Relaxed structures from a DFT study of these cases:
- tetrakis(dimethylamido)hafnium adsorbed on a full inhibitor layer of benzenethiol (bound by PhSH → C6H5* + S* + ½ H2; 1.9 per nm²) on bare Ru(0001)
- the reaction Hf(NMe2)4 → C8H23HfN4* + H* (by C-H scission; Hf(NMe2)4 = tetrakis(dimethylamido)hafnium) at a full inhibitor layer of benzenethiol (bound by PhSH → C6H5* + S* + ½ H2; 1.9 per nm²) on bare Ru(0001)
- the reaction [S]* + Hf(NMe2)4 → NMe2* + [S]Hf(NMe2)3* (Hf(NMe2)4 = tetrakis(dimethylamido)hafnium) at a full inhibitor layer of benzenethiol (bound by PhSH → C6H5* + S* + ½ H2; 1.9 per nm²) on bare Ru(0001)
- the reaction Hf(NMe2)4 → Hf(NMe2)3* + NMe2* (Hf(NMe2)4 = tetrakis(dimethylamido)hafnium) at a full inhibitor layer of benzenethiol (bound by PhSH → C6H5* + S* + ½ H2; 1.9 per nm²) on bare Ru(0001)
- tetrakis(dimethylamido)hafnium adsorbed on a full inhibitor layer of benzenethiol (bound by PhSH → C6H5* + S* + ½ H2; 1.9 per nm²), less one molecule per cell, on bare Ru(0001)
- the reaction Hf(NMe2)4 → C8H23HfN4* + H* (by C-H scission; Hf(NMe2)4 = tetrakis(dimethylamido)hafnium) at a full inhibitor layer of benzenethiol (bound by PhSH → C6H5* + S* + ½ H2; 1.9 per nm²), less one molecule per cell, on bare Ru(0001)

They can include metastable forms and reference structures, such as a clean host or a free molecule. Learned potentials proposed many of the starting structures, and made any amorphous part.

A slab (C26H39HfN4Ru100S3), relaxed in r2SCAN+rVV10 with the first 50 atoms held:
173
Lattice="13.485 0 0 -6.7425 11.6784 0 0 0 30" pbc="T T F"
Ru 0 1.557 6
Ru 2.697 1.557 6
Ru 5.394 1.557 6
Ru 8.091 1.557 6
Ru 10.788 1.557 6
Ru -1.349 3.893 6
Ru 1.348 3.893 6
Ru 4.045 3.893 6
Ru 6.742 3.893 6
Ru 9.439 3.893 6
Ru -2.697 6.229 6
Ru 0 6.229 6
Ru 2.697 6.229 6
Ru 5.394 6.229 6
Ru 8.091 6.229 6
Ru -4.046 8.564 6
Ru -1.349 8.564 6
Ru 1.348 8.564 6
Ru 4.045 8.564 6
Ru 6.742 8.564 6
Ru -5.394 10.9 6
Ru -2.697 10.9 6
Ru 0 10.9 6
Ru 2.697 10.9 6
Ru 5.394 10.9 6
Ru 1.348 0.779 8.126
Ru 4.045 0.779 8.126
Ru 6.742 0.779 8.126
Ru 9.439 0.779 8.126
Ru 12.136 0.779 8.126
Ru 0 3.114 8.126
Ru 2.697 3.114 8.126
Ru 5.394 3.114 8.126
Ru 8.091 3.114 8.126
Ru 10.788 3.114 8.126
Ru -1.349 5.45 8.126
Ru 1.348 5.45 8.126
Ru 4.045 5.45 8.126
Ru 6.742 5.45 8.126
Ru 9.439 5.45 8.126
Ru -2.697 7.786 8.126
Ru 0 7.786 8.126
Ru 2.697 7.786 8.126
Ru 5.394 7.786 8.126
Ru 8.091 7.786 8.126
Ru -4.046 10.121 8.126
Ru -1.349 10.121 8.126
Ru 1.348 10.121 8.126
Ru 4.045 10.121 8.126
Ru 6.742 10.121 8.126
Ru 2.689 1.542 10.245
Ru 8.082 1.541 10.245
Ru -0.001 1.556 10.235
Ru 10.79 1.554 10.223
Ru 1.336 3.906 10.229
Ru 4.069 3.903 10.25
Ru 6.729 3.879 10.248
Ru -2.692 6.224 10.223
Ru 0.007 6.226 10.247
Ru 2.699 6.238 10.241
Ru 5.378 6.233 10.238
Ru -4.027 8.552 10.242
Ru -1.348 8.571 10.248
Ru 1.352 8.567 10.241
Ru 4.035 8.557 10.244
Ru -2.689 10.896 10.222
Ru 0 10.899 10.239
Ru 2.705 10.896 10.247
Ru 5.412 1.567 10.278
Ru -1.356 3.906 10.258
Ru 9.435 3.895 10.252
Ru 8.108 6.217 10.251
Ru 6.744 8.565 10.27
Ru -5.384 10.887 10.257
Ru 5.406 10.891 10.256
Ru 2.66 3.108 12.24
Ru 1.341 0.779 12.336
Ru 4.045 0.796 12.264
Ru 12.134 0.777 12.309
Ru 0.013 3.133 12.268
Ru 10.805 3.083 12.307
Ru 4.043 5.391 12.348
Ru -1.314 5.453 12.336
Ru 1.328 5.451 12.274
Ru 6.802 5.46 12.303
Ru -2.679 7.802 12.337
Ru 0.036 7.766 12.274
Ru 5.403 7.777 12.302
Ru 8.077 7.792 12.269
Ru -4.015 10.117 12.327
Ru -1.384 10.105 12.324
Ru 1.393 10.106 12.326
Ru 4.033 10.104 12.283
Ru 6.758 10.12 12.345
Ru 6.762 0.796 12.394
Ru 9.447 0.79 12.351
Ru 5.308 3.144 12.424
Ru 8.047 3.118 12.356
Ru 2.734 7.774 12.372
Ru 9.442 5.423 12.483
C -2.879 6.19 13.991
C -4.958 10.742 14.026
S -0.007 10.786 14.036
S 10.832 1.564 14.074
H 2.517 2.997 14.102
N 4.386 4.214 14.101
S 8.029 4.632 14.082
H 5.264 8.416 14.287
H 3.026 0.829 14.401
C 3.224 7.615 14.383
C 2.022 0.408 14.49
C -3.188 7.5 14.518
H -4.214 7.867 14.483
H -1.739 4.414 14.592
C -1.788 5.498 14.635
H 7.402 8.958 14.624
C 3.178 3.671 14.714
C 7.455 10.044 14.683
H 5.84 5.513 14.928
C 4.487 7.93 14.911
H 1.286 6.891 14.958
H 2.451 10.376 14.998
H 5.101 1.724 15.085
H 2.53 4.478 15.075
C 5.159 4.73 15.238
C 2.278 7.143 15.314
C 1.133 1.044 15.38
Hf 8.084 1.401 15.443
C -2.295 8.155 15.386
C -0.965 6.167 15.546
H 3.435 3.019 15.557
H 4.066 10.669 15.622
C 6.644 10.685 15.626
H 4.562 0.171 15.742
H 1.326 2.062 15.699
H 5.732 3.922 15.705
H -2.541 9.156 15.726
C 0.062 0.353 15.922
C -1.163 7.508 15.862
C 3.006 10.622 15.904
C 5.082 1.111 15.994
H 10.354 3.289 15.979
H 4.477 5.146 15.983
H -0.172 5.606 16.032
H 5.889 10.112 16.148
C 4.809 7.759 16.257
N 9.31 0.196 16.479
N 6.412 0.851 16.471
H 9.522 4.769 16.473
H -0.482 8.024 16.529
H 12.873 0.848 16.61
H 5.813 7.977 16.607
H 2.874 9.793 16.61
N 8.391 2.989 16.683
C 9.654 3.702 16.706
C 2.569 7.012 16.667
H 4.472 1.625 16.757
C 3.842 7.317 17.149
H -0.817 10.654 17.296
H 1.8 6.666 17.352
H 7.282 4.607 17.461
C -0.384 11.623 17.596
H 11.031 0.492 17.668
H 6.572 2.995 17.725
C 7.507 3.551 17.68
H 10.12 3.636 17.702
C 9.936 0.424 17.759
H 0.61 11.44 17.998
H 9.57 1.345 18.21
H 4.076 7.205 18.202
H 5.721 0.346 18.398
H 2.99 11.269 18.449
H 7.975 3.527 18.677

A slab (C26H39HfN4Ru100S3), relaxed in r2SCAN+rVV10 with the first 50 atoms held:
173
Lattice="13.485 0 0 -6.7425 11.6784 0 0 0 30" pbc="T T F"
Ru 0 1.557 6
Ru 2.697 1.557 6
Ru 5.394 1.557 6
Ru 8.091 1.557 6
Ru 10.788 1.557 6
Ru -1.349 3.893 6
Ru 1.348 3.893 6
Ru 4.045 3.893 6
Ru 6.742 3.893 6
Ru 9.439 3.893 6
Ru -2.697 6.229 6
Ru 0 6.229 6
Ru 2.697 6.229 6
Ru 5.394 6.229 6
Ru 8.091 6.229 6
Ru -4.046 8.564 6
Ru -1.349 8.564 6
Ru 1.348 8.564 6
Ru 4.045 8.564 6
Ru 6.742 8.564 6
Ru -5.394 10.9 6
Ru -2.697 10.9 6
Ru 0 10.9 6
Ru 2.697 10.9 6
Ru 5.394 10.9 6
Ru 1.348 0.779 8.126
Ru 4.045 0.779 8.126
Ru 6.742 0.779 8.126
Ru 9.439 0.779 8.126
Ru 12.136 0.779 8.126
Ru 0 3.114 8.126
Ru 2.697 3.114 8.126
Ru 5.394 3.114 8.126
Ru 8.091 3.114 8.126
Ru 10.788 3.114 8.126
Ru -1.349 5.45 8.126
Ru 1.348 5.45 8.126
Ru 4.045 5.45 8.126
Ru 6.742 5.45 8.126
Ru 9.439 5.45 8.126
Ru -2.697 7.786 8.126
Ru 0 7.786 8.126
Ru 2.697 7.786 8.126
Ru 5.394 7.786 8.126
Ru 8.091 7.786 8.126
Ru -4.046 10.121 8.126
Ru -1.349 10.121 8.126
Ru 1.348 10.121 8.126
Ru 4.045 10.121 8.126
Ru 6.742 10.121 8.126
Ru 0.005 1.548 10.244
Ru 8.093 1.549 10.225
Ru 10.79 1.551 10.226
Ru -1.355 3.895 10.236
Ru 1.343 3.901 10.236
Ru 4.06 3.893 10.245
Ru 6.722 3.886 10.238
Ru -2.705 6.24 10.209
Ru 0.004 6.217 10.221
Ru 5.378 6.239 10.248
Ru -4.04 8.558 10.229
Ru -1.343 8.572 10.245
Ru -2.682 10.896 10.226
Ru 0.001 10.897 10.241
Ru 2.695 10.899 10.246
Ru 2.683 1.547 10.253
Ru 5.398 1.578 10.258
Ru 9.436 3.907 10.261
Ru 2.698 6.232 10.267
Ru 8.116 6.217 10.272
Ru 4.053 8.547 10.256
Ru 1.347 8.566 10.271
Ru 6.735 8.551 10.254
Ru -5.381 10.897 10.251
Ru 5.412 10.89 10.258
Ru 4.046 0.797 12.258
Ru 6.753 0.835 12.318
Ru 9.459 0.791 12.327
Ru 12.136 0.781 12.312
Ru 0.009 3.099 12.261
Ru 2.652 3.104 12.256
Ru 8.038 3.123 12.296
Ru 10.807 3.079 12.305
Ru -1.362 5.392 12.28
Ru 1.339 5.436 12.284
Ru 4.037 5.364 12.338
Ru 6.778 5.48 12.296
Ru -2.738 7.818 12.341
Ru 0.01 7.756 12.347
Ru 8.057 7.79 12.278
Ru -4.023 10.112 12.3
Ru -1.369 10.141 12.339
Ru 4.03 10.117 12.29
Ru 6.778 10.111 12.328
Ru 1.341 10.154 12.331
Ru 1.341 0.765 12.355
Ru 5.318 3.149 12.415
Ru 2.691 7.78 12.35
Ru 5.362 7.787 12.389
Ru 9.472 5.388 12.47
C -4.927 10.625 14.044
S -0.011 11.019 14.043
S 10.831 1.588 14.083
N 4.432 4.214 14.141
S 8.002 4.597 14.063
C 4.2 8.308 14.067
H 2.632 2.917 14.165
C -2.553 5.77 14.345
H 4.911 10.386 14.253
H 2.959 0.767 14.436
C -1.148 5.406 14.379
C -0.123 6.421 14.374
C -2.859 7.196 14.435
C -0.447 7.804 14.481
C -1.844 8.183 14.485
H 7.555 8.733 14.534
C 4.133 9.663 14.543
C 2.001 0.265 14.588
H 0.887 6.107 14.646
H 3.368 6.357 14.571
H -0.862 4.417 14.726
C 3.302 7.422 14.75
C 7.584 9.811 14.707
C 3.342 3.503 14.803
H -3.849 7.479 14.78
H -2.102 9.175 14.838
H 5.8 5.636 14.923
H 0.279 8.492 14.898
H 8.005 1.923 15.084
C 5.196 4.799 15.255
H 2.698 4.197 15.364
H 3.743 2.752 15.5
C 1.156 0.767 15.59
C 3.28 10.086 15.561
H 5.842 4.041 15.715
C 2.511 7.845 15.829
C 6.827 10.307 15.774
H 3.287 11.134 15.839
H 1.309 1.775 15.963
H 4.506 5.166 16.027
Hf 9.766 4.655 16.102
C 7.945 1.934 16.171
C 2.481 9.171 16.231
C -6.561 11.639 16.162
H 6.16 9.637 16.304
H 1.928 7.108 16.372
H 8.345 0.974 16.537
H 6.879 1.955 16.452
N 8.667 3.05 16.726
H 13.037 0.344 16.954
H -1.22 6.204 17.035
N 8.928 6.257 17.038
H 6.972 7.059 16.974
N -1.986 4.24 17.123
H 0.01 4.938 17.054
H -4.397 8.364 17.068
H 1.852 9.486 17.056
H -0.625 2.635 17.19
H 7.061 5.303 17.182
H -2.861 7.503 17.172
H 11.155 2.181 17.332
C -0.98 5.223 17.454
C 7.538 6.245 17.454
C -3.905 7.47 17.484
C -1.596 2.937 17.615
C 8.575 3.054 18.179
H 7.529 3.122 18.514
H -0.866 5.341 18.542
H 7.442 6.376 18.542
H 9.003 2.137 18.613
H 9.118 3.902 18.612
H -3.934 7.561 18.58
H -1.483 2.928 18.711

A slab (C18H15Ru100S3), relaxed in r2SCAN+rVV10 with the first 50 atoms held:
136
Lattice="13.485 0 0 -6.7425 11.6784 0 0 0 22.5" pbc="T T F"
Ru 0 1.557 6
Ru 2.697 1.557 6
Ru 5.394 1.557 6
Ru 8.091 1.557 6
Ru 10.788 1.557 6
Ru -1.349 3.893 6
Ru 1.348 3.893 6
Ru 4.045 3.893 6
Ru 6.742 3.893 6
Ru 9.439 3.893 6
Ru -2.697 6.229 6
Ru 0 6.229 6
Ru 2.697 6.229 6
Ru 5.394 6.229 6
Ru 8.091 6.229 6
Ru -4.046 8.564 6
Ru -1.349 8.564 6
Ru 1.348 8.564 6
Ru 4.045 8.564 6
Ru 6.742 8.564 6
Ru -5.394 10.9 6
Ru -2.697 10.9 6
Ru 0 10.9 6
Ru 2.697 10.9 6
Ru 5.394 10.9 6
Ru 1.348 0.779 8.126
Ru 4.045 0.779 8.126
Ru 6.742 0.779 8.126
Ru 9.439 0.779 8.126
Ru 12.136 0.779 8.126
Ru 0 3.114 8.126
Ru 2.697 3.114 8.126
Ru 5.394 3.114 8.126
Ru 8.091 3.114 8.126
Ru 10.788 3.114 8.126
Ru -1.349 5.45 8.126
Ru 1.348 5.45 8.126
Ru 4.045 5.45 8.126
Ru 6.742 5.45 8.126
Ru 9.439 5.45 8.126
Ru -2.697 7.786 8.126
Ru 0 7.786 8.126
Ru 2.697 7.786 8.126
Ru 5.394 7.786 8.126
Ru 8.091 7.786 8.126
Ru -4.046 10.121 8.126
Ru -1.349 10.121 8.126
Ru 1.348 10.121 8.126
Ru 4.045 10.121 8.126
Ru 6.742 10.121 8.126
Ru 0.001 1.558 10.237
Ru 2.681 1.563 10.245
Ru 8.089 1.553 10.226
Ru 10.787 1.55 10.225
Ru -1.357 3.904 10.244
Ru 1.351 3.892 10.237
Ru 6.729 3.9 10.24
Ru -2.706 6.225 10.221
Ru 0.009 6.225 10.223
Ru 5.391 6.238 10.224
Ru -4.036 8.543 10.238
Ru 4.051 8.55 10.245
Ru -1.339 8.574 10.244
Ru 6.74 8.564 10.241
Ru -2.684 10.894 10.227
Ru 0.002 10.894 10.243
Ru 2.694 10.896 10.247
Ru 5.413 10.895 10.25
Ru 5.392 1.567 10.257
Ru 4.044 3.893 10.261
Ru 9.432 3.904 10.265
Ru 2.692 6.233 10.261
Ru 8.096 6.212 10.272
Ru 1.347 8.562 10.274
Ru -5.381 10.905 10.255
Ru 4.026 0.83 12.283
Ru 6.746 0.826 12.32
Ru 9.447 0.789 12.321
Ru 12.129 0.781 12.301
Ru 0.03 3.113 12.267
Ru 2.697 3.145 12.292
Ru 5.358 3.099 12.304
Ru 8.034 3.13 12.32
Ru 10.811 3.083 12.31
Ru -1.336 5.415 12.303
Ru 1.369 5.408 12.287
Ru 4.028 5.414 12.283
Ru 6.747 5.455 12.345
Ru 2.713 7.764 12.346
Ru 5.392 7.77 12.348
Ru 8.043 7.794 12.28
Ru -4.034 10.099 12.298
Ru -1.366 10.138 12.348
Ru 1.354 10.144 12.336
Ru 4.028 10.108 12.295
Ru 6.776 10.142 12.329
Ru 1.369 0.805 12.363
Ru -0.005 7.749 12.352
Ru -2.724 7.827 12.354
Ru 9.395 5.389 12.55
C -2.809 6.095 13.971
C -4.884 10.759 14.017
S 0.015 11.002 14.041
S 10.805 1.55 14.064
S 7.907 4.576 14.126
C 4.26 8.066 14.055
H 4.599 10.24 14.236
H 3.368 0.668 14.334
C 2.288 0.409 14.379
C -1.582 5.428 14.401
C -3.003 7.457 14.44
H 3.853 5.963 14.507
C -0.425 6.255 14.526
C -0.523 7.681 14.526
C 3.964 9.375 14.545
C -1.848 8.26 14.578
C 3.574 7.004 14.71
H 7.229 9.175 14.673
C 7.45 10.242 14.699
H -1.593 4.415 14.786
H 0.516 5.799 14.831
H -3.969 7.798 14.799
H 0.3 8.254 14.939
H -1.954 9.272 14.948
C 1.479 1.226 15.202
H 1.811 2.233 15.433
C 3.101 9.608 15.613
C 6.742 11.047 15.607
C 0.339 0.7 15.806
C 2.738 7.238 15.812
H 2.912 10.627 15.931
H 5.912 10.618 16.158
H 2.302 6.394 16.335
C 2.504 8.531 16.263
H -0.259 1.321 16.46
H 1.863 8.7 17.12

A slab (C26H39HfN4Ru100S3), relaxed in r2SCAN+rVV10 with the first 50 atoms held:
173
Lattice="13.485 0 0 -6.7425 11.6784 0 0 0 30" pbc="T T F"
Ru 0 1.557 6
Ru 2.697 1.557 6
Ru 5.394 1.557 6
Ru 8.091 1.557 6
Ru 10.788 1.557 6
Ru -1.349 3.893 6
Ru 1.348 3.893 6
Ru 4.045 3.893 6
Ru 6.742 3.893 6
Ru 9.439 3.893 6
Ru -2.697 6.229 6
Ru 0 6.229 6
Ru 2.697 6.229 6
Ru 5.394 6.229 6
Ru 8.091 6.229 6
Ru -4.046 8.564 6
Ru -1.349 8.564 6
Ru 1.348 8.564 6
Ru 4.045 8.564 6
Ru 6.742 8.564 6
Ru -5.394 10.9 6
Ru -2.697 10.9 6
Ru 0 10.9 6
Ru 2.697 10.9 6
Ru 5.394 10.9 6
Ru 1.348 0.779 8.126
Ru 4.045 0.779 8.126
Ru 6.742 0.779 8.126
Ru 9.439 0.779 8.126
Ru 12.136 0.779 8.126
Ru 0 3.114 8.126
Ru 2.697 3.114 8.126
Ru 5.394 3.114 8.126
Ru 8.091 3.114 8.126
Ru 10.788 3.114 8.126
Ru -1.349 5.45 8.126
Ru 1.348 5.45 8.126
Ru 4.045 5.45 8.126
Ru 6.742 5.45 8.126
Ru 9.439 5.45 8.126
Ru -2.697 7.786 8.126
Ru 0 7.786 8.126
Ru 2.697 7.786 8.126
Ru 5.394 7.786 8.126
Ru 8.091 7.786 8.126
Ru -4.046 10.121 8.126
Ru -1.349 10.121 8.126
Ru 1.348 10.121 8.126
Ru 4.045 10.121 8.126
Ru 6.742 10.121 8.126
Ru 8.089 1.557 10.239
Ru 10.793 1.552 10.222
Ru 1.35 3.89 10.245
Ru 6.736 3.903 10.229
Ru 9.434 3.891 10.23
Ru -2.7 6.218 10.247
Ru -0.003 6.233 10.25
Ru 8.082 6.236 10.235
Ru -4.046 8.552 10.219
Ru -1.34 8.56 10.236
Ru -5.389 10.91 10.24
Ru -2.701 10.896 10.24
Ru 0 10.901 10.229
Ru 2.698 10.9 10.248
Ru 2.687 1.547 10.251
Ru 0 1.56 10.254
Ru 5.387 1.563 10.254
Ru -1.349 3.902 10.251
Ru 4.052 3.895 10.255
Ru 2.7 6.236 10.252
Ru 5.379 6.228 10.264
Ru 1.337 8.547 10.262
Ru 4.031 8.547 10.264
Ru 6.738 8.572 10.267
Ru 5.394 10.901 10.254
Ru 4.032 0.782 12.294
Ru 6.743 0.775 12.31
Ru 9.447 0.796 12.311
Ru 12.112 0.796 12.31
Ru 0.02 3.12 12.277
Ru 2.683 3.083 12.286
Ru 5.43 3.114 12.316
Ru 8.087 3.13 12.307
Ru 10.78 3.106 12.293
Ru -1.336 5.413 12.348
Ru 1.343 5.448 12.28
Ru 9.409 5.44 12.331
Ru 6.764 5.476 12.317
Ru 5.405 7.783 12.329
Ru 8.07 7.811 12.273
Ru -1.334 10.128 12.304
Ru 1.339 10.139 12.297
Ru 4.036 10.12 12.333
Ru 6.765 10.141 12.293
Ru -4.045 10.15 12.292
Ru 1.303 0.772 12.378
Ru 3.972 5.382 12.382
Ru -0.034 7.752 12.374
Ru 2.723 7.817 12.371
Ru -2.743 7.853 12.352
C -3.106 6.106 13.976
C 3.81 8.466 14.05
S 0.013 10.933 14.049
C -4.335 11.142 14.046
S 10.777 1.607 14.062
S 6.811 3.966 14.099
H 2.626 3.078 14.244
H 7.017 10.533 14.206
H 1.526 5.185 14.251
C -5.724 11.375 14.341
N 3.611 5.005 14.444
C -1.885 5.465 14.448
C -3.289 7.487 14.385
H 4.973 6.645 14.455
C -2.132 8.3 14.529
C -0.812 7.696 14.589
C 4.933 7.725 14.58
H 2.65 10.256 14.561
H 4.407 3.054 14.659
C -0.766 6.282 14.712
H -4.273 7.869 14.663
C 3.6 9.746 14.678
C 3.496 3.631 14.792
H -1.897 4.434 14.782
H 2.391 6.699 14.783
H -2.323 11.553 14.785
C 3.36 0.086 14.908
C 2.397 5.615 14.865
H -2.245 9.323 14.86
H -0.006 8.284 15.018
H 0.103 5.83 15.159
C 0.637 0.6 15.374
H -0.417 0.789 15.543
C 5.814 8.274 15.52
C 4.472 10.242 15.656
H 8.508 0.82 15.754
H 3.144 3.505 15.827
H 2.107 5.315 15.888
H 6.651 7.666 15.855
C 2.956 0.863 15.98
H 6.929 1.551 15.955
C 5.595 9.532 16.061
H 4.23 11.192 16.123
C 1.602 1.162 16.184
C 7.853 1.293 16.496
H 3.708 1.267 16.649
Hf 7.413 4.081 16.565
H 10.088 4.809 16.565
H 5.195 5.839 16.833
H -3.287 6.556 16.753
H 6.267 9.94 16.807
H 1.306 1.826 16.989
H 10.455 1.771 17.1
N 8.472 2.475 17.079
C 9.781 5.646 17.202
H 7.586 0.551 17.262
H 3.821 4.872 17.339
N 8.333 5.714 17.313
N 5.696 3.932 17.596
C 4.862 5.119 17.59
H 8.272 7.784 17.713
C 9.694 2.172 17.784
C 7.925 6.83 18.137
H 10.251 5.508 18.187
H 6.84 6.876 18.229
H 4.176 2.666 18.321
H 10.097 3.066 18.26
H 5.83 2.037 18.478
C 5.221 2.94 18.531
H 9.519 1.421 18.567
H 4.86 5.621 18.568
H 8.35 6.754 19.149
H 5.251 3.313 19.565

A slab (C20H21NRu100S2), relaxed in r2SCAN+rVV10 with the first 50 atoms held:
144
Lattice="13.485 0 0 -6.7425 11.6784 0 0 0 30" pbc="T T F"
Ru 0 1.557 6
Ru 2.697 1.557 6
Ru 5.394 1.557 6
Ru 8.091 1.557 6
Ru 10.788 1.557 6
Ru -1.349 3.893 6
Ru 1.348 3.893 6
Ru 4.045 3.893 6
Ru 6.742 3.893 6
Ru 9.439 3.893 6
Ru -2.697 6.229 6
Ru 0 6.229 6
Ru 2.697 6.229 6
Ru 5.394 6.229 6
Ru 8.091 6.229 6
Ru -4.046 8.564 6
Ru -1.349 8.564 6
Ru 1.348 8.564 6
Ru 4.045 8.564 6
Ru 6.742 8.564 6
Ru -5.394 10.9 6
Ru -2.697 10.9 6
Ru 0 10.9 6
Ru 2.697 10.9 6
Ru 5.394 10.9 6
Ru 1.348 0.779 8.126
Ru 4.045 0.779 8.126
Ru 6.742 0.779 8.126
Ru 9.439 0.779 8.126
Ru 12.136 0.779 8.126
Ru 0 3.114 8.126
Ru 2.697 3.114 8.126
Ru 5.394 3.114 8.126
Ru 8.091 3.114 8.126
Ru 10.788 3.114 8.126
Ru -1.349 5.45 8.126
Ru 1.348 5.45 8.126
Ru 4.045 5.45 8.126
Ru 6.742 5.45 8.126
Ru 9.439 5.45 8.126
Ru -2.697 7.786 8.126
Ru 0 7.786 8.126
Ru 2.697 7.786 8.126
Ru 5.394 7.786 8.126
Ru 8.091 7.786 8.126
Ru -4.046 10.121 8.126
Ru -1.349 10.121 8.126
Ru 1.348 10.121 8.126
Ru 4.045 10.121 8.126
Ru 6.742 10.121 8.126
Ru 8.084 1.56 10.237
Ru 10.791 1.551 10.227
Ru 1.355 3.878 10.241
Ru 4.036 3.884 10.235
Ru 6.742 3.904 10.246
Ru 9.432 3.898 10.243
Ru -2.705 6.218 10.244
Ru -0.005 6.231 10.234
Ru 2.7 6.235 10.244
Ru 8.084 6.226 10.242
Ru -4.049 8.544 10.224
Ru 1.338 8.549 10.245
Ru -1.341 8.563 10.236
Ru -5.384 10.907 10.241
Ru -2.699 10.896 10.245
Ru -0.001 10.904 10.229
Ru 2.701 10.896 10.247
Ru -0.002 1.559 10.255
Ru 2.686 1.565 10.258
Ru 5.384 1.553 10.262
Ru -1.352 3.905 10.255
Ru 5.392 6.236 10.252
Ru 4.032 8.549 10.262
Ru 6.737 8.571 10.273
Ru 5.394 10.896 10.256
Ru 4.023 0.783 12.311
Ru 6.754 0.804 12.327
Ru 9.438 0.785 12.311
Ru 12.108 0.792 12.31
Ru 0.045 3.112 12.278
Ru 5.438 3.106 12.278
Ru 8.066 3.137 12.284
Ru 10.784 3.102 12.298
Ru 4.04 5.369 12.304
Ru 6.78 5.448 12.285
Ru 1.335 5.463 12.26
Ru 5.396 7.764 12.35
Ru 8.069 7.799 12.279
Ru -4.035 10.141 12.301
Ru -1.333 10.135 12.32
Ru 1.343 10.135 12.292
Ru 4.039 10.1 12.333
Ru 6.77 10.146 12.3
Ru 1.308 0.788 12.37
Ru 2.714 3.166 12.386
Ru -1.329 5.395 12.372
Ru 9.354 5.416 12.388
Ru -0.022 7.745 12.359
Ru -2.733 7.839 12.35
Ru 2.694 7.782 12.365
C -3.096 6.084 13.994
S 0.043 10.954 14.049
C -4.315 11.16 14.043
S 10.756 1.585 14.058
N 3.528 4.262 14.067
C 3.761 8.322 14.057
H 7.041 10.537 14.206
H 5.23 2.91 14.268
C -5.709 11.392 14.324
C -1.917 5.357 14.445
C -3.168 7.474 14.417
H 1.981 5.614 14.524
H 4.82 6.445 14.472
C -0.668 7.516 14.517
C -1.951 8.192 14.548
H 2.712 10.185 14.544
C -0.709 6.075 14.595
C 4.836 7.523 14.597
C 3.641 9.631 14.648
H -4.106 7.92 14.736
C 4.622 3.664 14.827
H -2.005 4.336 14.796
H -2.315 11.564 14.815
C 3.37 0.12 14.904
H -1.984 9.216 14.898
C 2.624 4.887 15.032
H 0.149 5.55 14.99
H 0.176 8.026 14.977
H 5.311 4.426 15.213
C 0.638 0.643 15.325
H -0.418 0.825 15.488
H 2.013 4.134 15.544
C 5.766 8.043 15.512
C 4.568 10.109 15.582
H 4.229 3.082 15.667
H 3.191 5.455 15.783
H 6.554 7.391 15.876
C 2.947 0.922 15.957
C 5.652 9.34 15.989
H 4.401 11.09 16.014
C 1.594 1.231 16.132
H 3.68 1.306 16.657
H 6.367 9.73 16.704
H 1.285 1.901 16.927
